Relaxed crystal structures

Sn2ClF3 (P213), relaxed in r2SCAN+rVV10:
{"group": "P2_13", "cell": {"a": 7.715}, "sites": [["Sn", "4a", 0.0982, 0.0982, 0.0982], ["Sn", "4a", 0.4291, 0.4291, 0.4291], ["Cl", "4a", 0.7585, 0.7585, 0.7585], ["F", "12b", 0.1182, 0.1265, 0.3711]]}

InSn2Cl5 (P21/c), relaxed in r2SCAN+rVV10:
{"group": "P2_1/c", "cell": {"a": 8.828, "b": 7.945, "c": 12.448, "beta": 90.28}, "sites": [["In", "4e", 0.509, 0.0467, 0.1672], ["Sn", "4e", -0.0174, -0.0251, 0.1652], ["Sn", "4e", 0.2604, 0.4573, 0.9898], ["Cl", "4e", 0.9511, 0.1657, 0.4026], ["Cl", "4e", 0.214, 0.0334, 0.9952], ["Cl", "4e", 0.5445, 0.169, 0.4152], ["Cl", "4e", 0.2421, 0.3189, 0.2325], ["Cl", "4e", 0.7538, 0.3442, 0.1788]]}

InSn2Cl5 (P21/c), relaxed in r2SCAN:
{"group": "P2_1/c", "cell": {"a": 8.924, "b": 8.213, "c": 12.755, "beta": 89.23}, "sites": [["In", "4e", 0.5058, 0.0376, 0.1702], ["Sn", "4e", -0.0246, -0.0427, 0.1622], ["Sn", "4e", 0.2644, 0.4686, 0.9899], ["Cl", "4e", 0.9518, 0.163, 0.3996], ["Cl", "4e", 0.2088, 0.0364, 0.9923], ["Cl", "4e", 0.5432, 0.164, 0.4154], ["Cl", "4e", 0.2501, 0.3207, 0.2344], ["Cl", "4e", 0.7383, 0.3438, 0.1724]]}

TlSnCl3 (Cmc21), relaxed in r2SCAN+rVV10:
{"group": "Cmc2_1", "cell": {"a": 4.184, "b": 13.002, "c": 10.795}, "sites": [["Tl", "4a", 0, 0.2417, 0.25], ["Sn", "4a", 0, 0.0165, -0.0068], ["Cl", "4a", 0, 0.9232, 0.266], ["Cl", "4a", 0, 0.3811, 0.9266], ["Cl", "4a", 0, 0.3366, 0.5307]]}

TlSnCl3 (Cc), relaxed in r2SCAN+rVV10:
{"group": "Cc", "cell": {"a": 4.309, "b": 12.745, "c": 10.809, "beta": 90.63}, "sites": [["Tl", "4a", 0, 0.2403, 0.25], ["Sn", "4a", 0.0606, 0.0174, -0.0059], ["Cl", "4a", 0.0058, 0.9208, 0.268], ["Cl", "4a", -0.0118, 0.3811, 0.9259], ["Cl", "4a", -0.0103, 0.3344, 0.5314]]}

InSnCl3 (Pnma), relaxed in r2SCAN+rVV10:
{"group": "Pnma", "cell": {"a": 8.495, "b": 4.12, "c": 15.97}, "sites": [["In", "4c", 0.428, 0.25, 0.6566], ["Sn", "4c", 0.121, 0.25, 0.4322], ["Cl", "4c", 0.3028, 0.25, 0.3078], ["Cl", "4c", 0.1809, 0.25, -0.0045], ["Cl", "4c", 0.0288, 0.25, 0.6547]]}

InSn2Cl5 (C2/m), relaxed in r2SCAN+rVV10:
{"group": "C2/m", "cell": {"a": 10.437, "b": 4.089, "c": 11.427, "beta": 110.04}, "sites": [["In", "2d", 0, 0.5, 0.5], ["Sn", "4i", 0.3819, 0, 0.8107], ["Cl", "2a", 0, 0, 0], ["Cl", "4i", 0.619, 0, 0.7993], ["Cl", "4i", 0.8397, 0, 0.631]]}

InSn2Cl5 (Aea2), relaxed in r2SCAN+rVV10:
{"group": "Aea2", "cell": {"a": 7.943, "b": 7.949, "c": 15.253}, "sites": [["In", "4a", 0, 0, 0.2095], ["Sn", "8b", 0.1716, 0.6716, -0.0039], ["Cl", "4a", 0, 0, 0.0011], ["Cl", "8b", 0.3278, 0.8274, 0.1247], ["Cl", "8b", 0.3305, 0.8298, 0.8762]]}
